Relaxed point defects in AgYO2 (R-3m)

Each is one defect in a periodic cell, named by the atoms that it adds and removes. Nearby atoms may have rearranged, and its site needn't be the most stable one. Unless it was free, the lattice is the bulk crystal's, which may come from another functional.

One O vacancy (Ag16O31Y16), relaxed in r2SCAN:
63
Lattice="7.0074 -4.0457 -6.2047 0 8.0914 -6.2047 0 0 18.6142" pbc="T T T"
Ag 5.291 -1.056 -6.199
Ag 1.731 5.111 -6.199
O 5.244 -0.982 -4.139
O 3.489 2.015 -4.14
O 1.772 5.033 -4.139
Y 5.241 1.028 -3.109
Y 3.511 4.025 -3.109
Y 1.722 0.994 -3.037
O 5.323 -3.074 -2.138
O 3.514 -0.011 -2.052
O 1.747 3.049 -2.052
O 5.269 3.042 -2.06
O 0 6.147 -2.138
Ag 5.32 -3.071 -0.051
Ag 0 6.143 -0.051
Ag 3.447 -0.009 0.005
Ag 1.716 2.99 0.005
Ag 5.281 3.049 0.008
Ag 0 0 0.45
O 5.254 -3.034 2.024
O 0 6.067 2.024
O 3.535 -0.005 2.065
O 5.256 3.035 2.07
O 1.763 3.064 2.065
Y 1.825 -1.054 3.081
Y 5.277 -1.007 3.096
Y 3.505 2.024 3.089
Y 0 2.107 3.081
Y 1.766 5.074 3.096
O 3.509 -2.026 4.14
O 1.684 0.972 4.067
O 0 4.052 4.14
O 5.241 1.008 4.152
O 3.493 4.034 4.152
Ag 3.517 -2.031 6.209
Ag 1.688 0.974 6.153
Ag 5.276 1.065 6.21
Ag 3.56 4.037 6.21
Ag 0 4.061 6.209
O 1.753 1.012 8.228
O 3.518 -2.031 8.27
O 5.236 0.987 8.27
O 3.473 4.041 8.27
O 0 4.062 8.27
Y 0 0 9.277
Y 3.497 -0.021 9.3
Y 1.73 3.039 9.3
Y 5.182 2.992 9.286
Y 5.286 -3.052 9.372
Y 0 6.103 9.372
O 1.739 -1.004 10.35
O 0 2.008 10.35
O 3.498 2.02 10.344
O 5.26 -0.997 10.357
O 1.767 5.054 10.357
Ag 1.727 -0.997 12.417
Ag 0 1.994 12.417
Ag 3.49 2.015 12.413
O 1.751 -1.011 14.48
O 0 2.022 14.48
Y 3.502 -2.022 15.499
Y 0 4.044 15.499
O 0 0 16.61
